Relaxed crystal structures

ZrAsTe (Immm), relaxed in HSE06:
{"group": "Immm", "cell": {"a": 3.732, "b": 5.64, "c": 13.426}, "sites": [["Zr", "4i", 0, 0, 0.3754], ["As", "4g", 0, 0.28, 0], ["Te", "4j", 0.5, 0, 0.2047]]}

AgTa2Te4 (Pm), relaxed in HSE06:
{"group": "Pm", "cell": {"a": 6.665, "b": 3.568, "c": 7.955, "beta": 105.74}, "sites": [["Ag", "1a", 0, 0, 0], ["Ta", "1a", 0.2656, 0, 0.4672], ["Ta", "1b", 0.6216, 0.5, 0.4491], ["Te", "1a", 0.4435, 0, 0.1853], ["Te", "1a", 0.9348, 0, 0.6465], ["Te", "1b", 0.4538, 0.5, 0.7292], ["Te", "1b", 0.9496, 0.5, 0.2724]]}

La4PtTe3 (Cmmm), relaxed in HSE06:
{"group": "Cmmm", "cell": {"a": 9.201, "b": 12.945, "c": 4.386}, "sites": [["La", "4g", 0.2844, 0, 0], ["La", "4j", 0, 0.2549, 0.5], ["Pt", "2c", 0.5, 0, 0.5], ["Te", "2d", 0, 0, 0.5], ["Te", "4e", 0.25, 0.25, 0]]}

AlGeTe3 (R-3), relaxed in HSE06:
{"group": "R-3", "cell": {"a": 6.932, "c": 23.02}, "sites": [["Al", "6c", 0, 0, 0.3334], ["Ge", "6c", 0, 0, 0.0519], ["Te", "18f", 0.3633, 0.0004, 0.0764]]}

AlSiTe3 (P-31m), relaxed in HSE06:
{"group": "P-31m", "cell": {"a": 6.855, "c": 7.748}, "sites": [["Al", "2c", "1/3", "2/3", 0], ["Si", "2e", 0, 0, 0.147], ["Te", "6k", 0.3544, 0, 0.227]]}

AgTa2Te4 (C2/m), relaxed in HSE06:
{"group": "I2/m", "cell": {"a": 6.65, "b": 3.556, "c": 15.112, "beta": 92.5}, "sites": [["Ag", "2a", 0, 0, 0], ["Ta", "4i", 0.9307, 0, 0.2549], ["Te", "4i", 0.6541, 0, 0.1114], ["Te", "4i", 0.671, 0, 0.6538]]}

AgTa2Te4 (C2/m), no spin, relaxed in HSE06:
{"group": "C2/m", "cell": {"a": 16.97, "b": 3.456, "c": 6.667, "beta": 107.26}, "sites": [["Ag", "2a", 0, 0, 0], ["Ta", "4i", 0.2447, 0, 0.6748], ["Te", "4i", 0.1603, 0, 0.001], ["Te", "4i", 0.3819, 0, 0.5356]]}
